Relaxed structures from a DFT study of these cases:
- the reaction AlCl* + F* + HCl(g) → AlCl2* + HF(g) at a top Al atom (originally bonded to 3 N and 3 F) on AlN(0001), with three F for every four top Al atoms
- the reaction AlCl* + F* + SiCl4(g) → AlCl2* + SiFCl3(g) at a top Al atom (originally bonded to 3 N and 3 F) on AlN(0001), with three F for every four top Al atoms
- a top Al atom (originally bonded to 3 N and 3 F) carrying 1 Cl (the surface has 1 F fewer) on AlN(0001), with three F for every four top Al atoms
- a top Al atom (originally bonded to 3 N and 3 F) carrying 2 Cl (the surface has 2 F fewer) on AlN(0001), with three F for every four top Al atoms

They can include metastable forms and reference structures, such as a clean host or a free molecule. Learned potentials proposed many of the starting structures, and made any amorphous part.

A slab (Al64Cl2F10H12N64), relaxed in r2SCAN+rVV10 with the first 76 atoms held:
152
Lattice="12.415 0 0 -6.2075 10.7517 0 0 0 30" pbc="T T F"
H 1.543 0.901 6
H 4.665 0.901 6
H 7.751 0.901 6
H 10.872 0.901 6
H 0 3.574 6
H 6.208 3.574 6
H -1.561 6.277 6
H 1.561 6.277 6
H 4.647 6.277 6
H 7.768 6.277 6
H -3.103 8.949 6
H 3.104 8.949 6
N 1.554 0.895 7.023
N 4.654 0.895 7.023
N 7.761 0.895 7.023
N 10.862 0.895 7.023
N 0 3.586 7.022
N 3.104 3.584 7.022
N 6.208 3.586 7.022
N 9.311 3.584 7.022
N -1.55 6.271 7.023
N 1.55 6.271 7.023
N 4.658 6.271 7.023
N 7.758 6.271 7.023
N -3.104 8.962 7.022
N 0 8.96 7.022
N 3.104 8.962 7.022
N 6.208 8.96 7.022
Al 0 1.792 7.617
Al 6.208 1.792 7.617
Al 3.104 1.865 7.586
Al 9.311 1.865 7.586
Al -1.615 4.443 7.586
Al 1.616 4.443 7.586
Al 4.592 4.443 7.586
Al 7.823 4.443 7.586
Al -3.104 7.168 7.617
Al 0 7.241 7.586
Al 3.104 7.168 7.617
Al 6.208 7.241 7.586
Al -4.719 9.819 7.586
Al -1.488 9.819 7.586
Al 1.488 9.819 7.586
Al 4.719 9.819 7.586
N 0 1.792 9.481
N 3.104 1.792 9.481
N 6.207 1.792 9.481
N 9.311 1.792 9.481
N -1.552 4.48 9.481
N 1.552 4.48 9.481
N 4.656 4.48 9.481
N 7.759 4.48 9.481
N -3.104 7.168 9.481
N 0 7.168 9.481
N 3.104 7.168 9.481
N 6.207 7.168 9.481
N -4.656 9.856 9.481
N -1.552 9.856 9.481
N 1.552 9.856 9.481
N 4.656 9.856 9.481
Al 1.552 0.896 10.069
Al 4.656 0.896 10.069
Al 7.759 0.896 10.069
Al 10.863 0.896 10.069
Al 0 3.584 10.069
Al 3.104 3.584 10.069
Al 6.207 3.584 10.069
Al 9.311 3.584 10.069
Al -1.552 6.272 10.069
Al 1.552 6.272 10.069
Al 4.656 6.272 10.069
Al 7.759 6.272 10.069
Al -3.104 8.96 10.069
Al 0 8.96 10.069
Al 3.104 8.96 10.069
Al 6.208 8.96 10.069
N 10.865 0.907 11.949
N 0.012 3.584 11.948
N 3.102 3.579 11.948
N -1.546 6.27 11.909
N 1.569 6.268 11.941
N 4.67 6.278 11.942
N 7.763 6.271 11.919
N -3.117 8.978 11.93
N 6.202 8.955 11.949
N 1.545 0.905 11.956
N 4.661 0.902 11.969
N 7.747 0.875 11.996
N 6.214 3.578 11.954
N 9.317 3.581 11.969
N -0.009 8.961 11.981
N 3.083 8.958 11.976
Al -1.524 4.502 12.54
Al 4.648 4.482 12.535
Al 7.758 4.502 12.544
Al -0.001 7.144 12.544
Al -3.097 7.173 12.497
Al 4.653 9.863 12.543
Al 0.003 1.803 12.595
Al 3.101 1.793 12.593
Al 6.201 1.798 12.618
Al 9.307 1.777 12.572
Al 1.56 4.481 12.583
Al 3.118 7.152 12.565
Al 6.235 7.16 12.568
Al -4.67 9.865 12.566
Al -1.578 9.857 12.59
Al 1.53 9.831 12.655
N -3.084 7.184 14.296
N -1.526 4.517 14.418
N 4.649 4.498 14.399
N 7.782 4.511 14.434
N -0.006 7.079 14.39
N 3.16 7.124 14.445
N 6.278 7.143 14.45
N 4.648 9.876 14.407
N -0.005 1.82 14.477
N 3.095 1.8 14.477
N 6.197 1.844 14.527
N 9.302 1.808 14.476
N 1.566 4.491 14.468
N -1.632 9.846 14.484
N -4.711 9.863 14.45
N 1.507 9.777 14.661
Al 9.341 3.633 14.806
Al 6.207 3.684 15.005
Al 4.746 6.262 15.039
Al -3.216 8.87 15.04
Al 6.173 8.921 15.02
Al 1.539 0.901 15.095
Al 4.628 0.894 15.12
Al 10.872 0.907 15.08
Al 0.006 3.619 15.081
Al 3.11 3.596 15.067
Al -1.646 6.326 15.105
Al 1.559 6.283 15.053
Al -0.178 8.802 15.079
Al 3.181 8.894 15.057
Al 7.739 0.914 15.173
Al 7.907 6.33 15.213
F -3.019 5.675 16.294
F -1.333 7.942 16.303
F -4.328 8.017 16.311
F 1.555 0.683 16.739
F 10.788 0.736 16.726
F -0.17 3.836 16.72
F 3.29 3.772 16.71
F 1.551 6.8 16.653
F 4.746 0.711 16.765
F 7.79 1.122 16.816
Cl 6.206 5.134 16.874
Cl 4.636 8.27 16.861

A slab (Al64Cl2F10H12N64), relaxed in r2SCAN+rVV10 with the first 76 atoms held:
152
Lattice="12.415 0 0 -6.2075 10.7517 0 0 0 30" pbc="T T F"
H 1.543 0.901 6
H 4.665 0.901 6
H 7.751 0.901 6
H 10.872 0.901 6
H 0 3.574 6
H 6.208 3.574 6
H -1.561 6.277 6
H 1.561 6.277 6
H 4.647 6.277 6
H 7.768 6.277 6
H -3.103 8.949 6
H 3.104 8.949 6
N 1.554 0.895 7.023
N 4.654 0.895 7.023
N 7.761 0.895 7.023
N 10.862 0.895 7.023
N 0 3.586 7.022
N 3.104 3.584 7.022
N 6.208 3.586 7.022
N 9.311 3.584 7.022
N -1.55 6.271 7.023
N 1.55 6.271 7.023
N 4.658 6.271 7.023
N 7.758 6.271 7.023
N -3.104 8.962 7.022
N 0 8.96 7.022
N 3.104 8.962 7.022
N 6.208 8.96 7.022
Al 0 1.792 7.617
Al 6.208 1.792 7.617
Al 3.104 1.865 7.586
Al 9.311 1.865 7.586
Al -1.615 4.443 7.586
Al 1.616 4.443 7.586
Al 4.592 4.443 7.586
Al 7.823 4.443 7.586
Al -3.104 7.168 7.617
Al 0 7.241 7.586
Al 3.104 7.168 7.617
Al 6.208 7.241 7.586
Al -4.719 9.819 7.586
Al -1.488 9.819 7.586
Al 1.488 9.819 7.586
Al 4.719 9.819 7.586
N 0 1.792 9.481
N 3.104 1.792 9.481
N 6.207 1.792 9.481
N 9.311 1.792 9.481
N -1.552 4.48 9.481
N 1.552 4.48 9.481
N 4.656 4.48 9.481
N 7.759 4.48 9.481
N -3.104 7.168 9.481
N 0 7.168 9.481
N 3.104 7.168 9.481
N 6.207 7.168 9.481
N -4.656 9.856 9.481
N -1.552 9.856 9.481
N 1.552 9.856 9.481
N 4.656 9.856 9.481
Al 1.552 0.896 10.069
Al 4.656 0.896 10.069
Al 7.759 0.896 10.069
Al 10.863 0.896 10.069
Al 0 3.584 10.069
Al 3.104 3.584 10.069
Al 6.207 3.584 10.069
Al 9.311 3.584 10.069
Al -1.552 6.272 10.069
Al 1.552 6.272 10.069
Al 4.656 6.272 10.069
Al 7.759 6.272 10.069
Al -3.104 8.96 10.069
Al 0 8.96 10.069
Al 3.104 8.96 10.069
Al 6.208 8.96 10.069
N 10.858 0.924 11.949
N 6.204 3.569 11.925
N 9.32 3.607 11.946
N -1.53 6.277 11.921
N 1.592 6.264 11.94
N 7.76 6.273 11.916
N -3.123 8.954 11.944
N 6.192 8.958 11.948
N 1.538 0.894 11.962
N 4.639 0.875 11.952
N 7.761 0.891 11.99
N 0.012 3.585 11.959
N 3.103 3.567 11.957
N 4.67 6.265 11.954
N 0.005 8.981 11.985
N 3.078 8.963 11.989
Al 7.744 4.491 12.533
Al -3.1 7.146 12.514
Al 0.034 7.16 12.509
Al 4.647 9.882 12.535
Al -0.002 1.802 12.601
Al 3.095 1.778 12.595
Al 6.18 1.789 12.553
Al 9.311 1.833 12.582
Al -1.534 4.497 12.564
Al 1.566 4.475 12.589
Al 4.661 4.458 12.557
Al 3.134 7.157 12.585
Al 6.232 7.16 12.563
Al -1.586 9.838 12.591
Al -4.676 9.853 12.57
Al 1.541 9.868 12.664
N -3.073 7.103 14.339
N 0.087 7.137 14.347
N 6.129 1.791 14.402
N 4.675 4.438 14.426
N -1.51 4.545 14.45
N 7.712 4.512 14.372
N 6.269 7.162 14.443
N 4.64 9.917 14.392
N -0.01 1.81 14.493
N 3.088 1.756 14.488
N 9.31 1.915 14.469
N 1.582 4.484 14.483
N 3.197 7.143 14.483
N -4.718 9.831 14.462
N -1.653 9.786 14.497
N 1.524 9.88 14.764
Al 9.284 3.781 15.033
Al 4.782 6.208 15.035
Al -1.512 6.367 14.99
Al -3.244 8.81 15.047
Al 6.135 8.933 15.006
Al 4.637 0.847 15.075
Al 1.528 0.874 15.099
Al 10.826 0.95 15.064
Al 7.721 1.115 15.114
Al 0.01 3.612 15.093
Al 3.126 3.56 15.076
Al 6.264 3.58 15.076
Al 1.605 6.281 15.053
Al -0.142 8.833 15.09
Al 3.205 8.936 15.094
Al 7.849 6.266 15.196
F 7.533 2.485 16.342
F 9.145 5.196 16.304
F -1.273 7.805 16.292
F -4.257 7.939 16.345
F 1.535 0.641 16.746
F 5.048 0.649 16.693
F 10.477 0.779 16.693
F 3.292 3.645 16.729
F -0.176 3.726 16.742
F 1.528 6.735 16.669
Cl 6.09 5.31 16.869
Cl 4.667 8.453 16.897

A slab (Al64Cl2F10H12N64), relaxed in r2SCAN+rVV10 with the first 76 atoms held:
152
Lattice="12.415 0 0 -6.2075 10.7517 0 0 0 30" pbc="T T F"
H 1.543 0.901 6
H 4.665 0.901 6
H 7.751 0.901 6
H 10.872 0.901 6
H 0 3.574 6
H 6.208 3.574 6
H -1.561 6.277 6
H 1.561 6.277 6
H 4.647 6.277 6
H 7.768 6.277 6
H -3.103 8.949 6
H 3.104 8.949 6
N 1.554 0.895 7.023
N 4.654 0.895 7.023
N 7.761 0.895 7.023
N 10.862 0.895 7.023
N 0 3.586 7.022
N 3.104 3.584 7.022
N 6.208 3.586 7.022
N 9.311 3.584 7.022
N -1.55 6.271 7.023
N 1.55 6.271 7.023
N 4.658 6.271 7.023
N 7.758 6.271 7.023
N -3.104 8.962 7.022
N 0 8.96 7.022
N 3.104 8.962 7.022
N 6.208 8.96 7.022
Al 0 1.792 7.617
Al 6.208 1.792 7.617
Al 3.104 1.865 7.586
Al 9.311 1.865 7.586
Al -1.615 4.443 7.586
Al 1.616 4.443 7.586
Al 4.592 4.443 7.586
Al 7.823 4.443 7.586
Al -3.104 7.168 7.617
Al 0 7.241 7.586
Al 3.104 7.168 7.617
Al 6.208 7.241 7.586
Al -4.719 9.819 7.586
Al -1.488 9.819 7.586
Al 1.488 9.819 7.586
Al 4.719 9.819 7.586
N 0 1.792 9.481
N 3.104 1.792 9.481
N 6.207 1.792 9.481
N 9.311 1.792 9.481
N -1.552 4.48 9.481
N 1.552 4.48 9.481
N 4.656 4.48 9.481
N 7.759 4.48 9.481
N -3.104 7.168 9.481
N 0 7.168 9.481
N 3.104 7.168 9.481
N 6.207 7.168 9.481
N -4.656 9.856 9.481
N -1.552 9.856 9.481
N 1.552 9.856 9.481
N 4.656 9.856 9.481
Al 1.552 0.896 10.069
Al 4.656 0.896 10.069
Al 7.759 0.896 10.069
Al 10.863 0.896 10.069
Al 0 3.584 10.069
Al 3.104 3.584 10.069
Al 6.207 3.584 10.069
Al 9.311 3.584 10.069
Al -1.552 6.272 10.069
Al 1.552 6.272 10.069
Al 4.656 6.272 10.069
Al 7.759 6.272 10.069
Al -3.104 8.96 10.069
Al 0 8.96 10.069
Al 3.104 8.96 10.069
Al 6.208 8.96 10.069
N -0.004 3.591 11.946
N -1.553 6.27 11.914
N 1.57 6.273 11.908
N 4.638 6.273 11.93
N 7.728 6.275 11.925
N 3.106 8.974 11.947
N 1.537 0.883 11.984
N 4.673 0.865 11.989
N 7.756 0.904 11.972
N 10.874 0.931 11.958
N 3.114 3.555 11.955
N 6.214 3.575 11.953
N 9.308 3.593 11.95
N -3.102 8.967 11.971
N 0.005 8.961 11.969
N 6.212 8.959 11.968
Al 1.552 4.498 12.502
Al 4.669 4.492 12.515
Al -3.118 7.149 12.497
Al 0.018 7.145 12.523
Al 4.66 9.886 12.54
Al 3.111 1.745 12.561
Al 0.005 1.824 12.621
Al 6.21 1.796 12.618
Al 9.309 1.809 12.592
Al -1.561 4.496 12.555
Al 7.764 4.497 12.558
Al 3.094 7.173 12.564
Al 6.173 7.157 12.573
Al -4.656 9.838 12.635
Al 1.556 9.861 12.592
Al -1.542 9.816 12.661
N -3.138 7.069 14.311
N 0.038 7.07 14.349
N -1.567 4.532 14.439
N 1.606 4.491 14.351
N 4.646 4.478 14.393
N 7.759 4.533 14.436
N 3.081 7.199 14.405
N 4.667 9.929 14.406
N 3.119 1.757 14.466
N 6.207 1.842 14.529
N 9.306 1.84 14.479
N 0.018 1.905 14.535
N 6.108 7.129 14.455
N 1.58 9.858 14.499
N -4.666 9.809 14.579
N -1.525 9.755 14.622
Al 3.109 3.576 14.728
Al 6.213 3.681 15.018
Al 0.03 3.779 15.019
Al -1.543 6.352 14.975
Al 3.165 8.945 14.992
Al 6.12 8.909 15.042
Al 1.544 0.903 15.135
Al 7.774 0.914 15.119
Al 10.868 0.961 15.089
Al 9.308 3.643 15.058
Al 7.703 6.35 15.051
Al 0.123 8.774 15.097
Al 4.676 0.86 15.15
Al 4.515 6.232 15.187
Al 1.58 6.257 15.234
Al -3.125 8.724 15.17
F 0.259 5.053 16.338
F 3.051 5.627 16.323
F -1.713 7.568 16.328
F -4.406 7.733 16.331
F 1.203 7.913 16.363
F 10.895 0.809 16.741
F 9.327 3.917 16.706
F 7.738 0.801 16.774
F 1.596 0.967 16.793
F 4.62 0.981 16.804
Cl 6.108 5.001 16.913
Cl 4.634 8.336 16.87

A slab (Al64Cl2F10H12N64), relaxed in r2SCAN+rVV10 with the first 76 atoms held:
152
Lattice="12.415 0 0 -6.2075 10.7517 0 0 0 30" pbc="T T F"
H 1.543 0.901 6
H 4.665 0.901 6
H 7.751 0.901 6
H 10.872 0.901 6
H 0 3.574 6
H 6.208 3.574 6
H -1.561 6.277 6
H 1.561 6.277 6
H 4.647 6.277 6
H 7.768 6.277 6
H -3.103 8.949 6
H 3.104 8.949 6
N 1.554 0.895 7.023
N 4.654 0.895 7.023
N 7.761 0.895 7.023
N 10.862 0.895 7.023
N 0 3.586 7.022
N 3.104 3.584 7.022
N 6.208 3.586 7.022
N 9.311 3.584 7.022
N -1.55 6.271 7.023
N 1.55 6.271 7.023
N 4.658 6.271 7.023
N 7.758 6.271 7.023
N -3.104 8.962 7.022
N 0 8.96 7.022
N 3.104 8.962 7.022
N 6.208 8.96 7.022
Al 0 1.792 7.617
Al 6.208 1.792 7.617
Al 3.104 1.865 7.586
Al 9.311 1.865 7.586
Al -1.615 4.443 7.586
Al 1.616 4.443 7.586
Al 4.592 4.443 7.586
Al 7.823 4.443 7.586
Al -3.104 7.168 7.617
Al 0 7.241 7.586
Al 3.104 7.168 7.617
Al 6.208 7.241 7.586
Al -4.719 9.819 7.586
Al -1.488 9.819 7.586
Al 1.488 9.819 7.586
Al 4.719 9.819 7.586
N 0 1.792 9.481
N 3.104 1.792 9.481
N 6.207 1.792 9.481
N 9.311 1.792 9.481
N -1.552 4.48 9.481
N 1.552 4.48 9.481
N 4.656 4.48 9.481
N 7.759 4.48 9.481
N -3.104 7.168 9.481
N 0 7.168 9.481
N 3.104 7.168 9.481
N 6.207 7.168 9.481
N -4.656 9.856 9.481
N -1.552 9.856 9.481
N 1.552 9.856 9.481
N 4.656 9.856 9.481
Al 1.552 0.896 10.069
Al 4.656 0.896 10.069
Al 7.759 0.896 10.069
Al 10.863 0.896 10.069
Al 0 3.584 10.069
Al 3.104 3.584 10.069
Al 6.207 3.584 10.069
Al 9.311 3.584 10.069
Al -1.552 6.272 10.069
Al 1.552 6.272 10.069
Al 4.656 6.272 10.069
Al 7.759 6.272 10.069
Al -3.104 8.96 10.069
Al 0 8.96 10.069
Al 3.104 8.96 10.069
Al 6.208 8.96 10.069
N 0.004 3.585 11.946
N 6.194 3.567 11.938
N 9.314 3.599 11.949
N -1.541 6.271 11.913
N 1.584 6.273 11.915
N 4.663 6.273 11.932
N 7.743 6.275 11.92
N 3.098 8.986 11.943
N 1.54 0.88 11.968
N 4.662 0.865 11.989
N 7.758 0.908 11.986
N 10.86 0.93 11.958
N 3.093 3.564 11.968
N 6.202 8.946 11.972
N -3.102 8.963 11.965
N 0.005 8.964 11.977
Al 1.536 4.505 12.543
Al 4.654 4.491 12.515
Al 7.745 4.492 12.518
Al -3.107 7.146 12.506
Al 0.026 7.146 12.522
Al 3.123 7.187 12.528
Al 4.656 9.885 12.543
Al 0.003 1.804 12.599
Al 3.101 1.752 12.569
Al 6.2 1.792 12.611
Al 9.307 1.828 12.61
Al -1.542 4.496 12.55
Al 6.207 7.141 12.613
Al -4.663 9.835 12.605
Al 1.55 9.864 12.617
Al -1.548 9.816 12.661
N -3.097 7.086 14.318
N 0.077 7.051 14.35
N -1.52 4.526 14.429
N 1.556 4.521 14.432
N 4.617 4.48 14.39
N 7.701 4.5 14.361
N 3.166 7.232 14.358
N 4.659 9.929 14.41
N 0.016 1.834 14.485
N 3.096 1.769 14.478
N 6.183 1.83 14.514
N 9.304 1.912 14.528
N 6.195 7.096 14.516
N -4.687 9.807 14.52
N 1.561 9.867 14.544
N -1.551 9.754 14.627
Al 3.079 3.59 14.775
Al 6.181 3.665 14.981
Al 9.291 3.782 14.99
Al -1.534 6.343 14.993
Al 6.127 8.899 15.031
Al 3.165 8.959 15.014
Al 1.53 0.872 15.115
Al 7.759 0.946 15.132
Al 10.863 0.961 15.089
Al 0.01 3.64 15.061
Al 1.696 6.344 15.116
Al 0.077 8.743 15.147
Al -3.184 8.763 15.113
Al 4.656 0.861 15.151
Al 4.572 6.238 15.18
Al 7.836 6.264 15.178
F 9.125 5.128 16.29
F 3.073 5.682 16.298
F -1.448 7.535 16.346
F 1.324 7.873 16.327
F -4.276 7.843 16.359
F 10.844 0.823 16.742
F 0.024 3.964 16.702
F 1.588 0.792 16.77
F 4.636 0.994 16.805
F 7.736 0.964 16.793
Cl 6.094 4.9 16.924
Cl 4.644 8.341 16.874
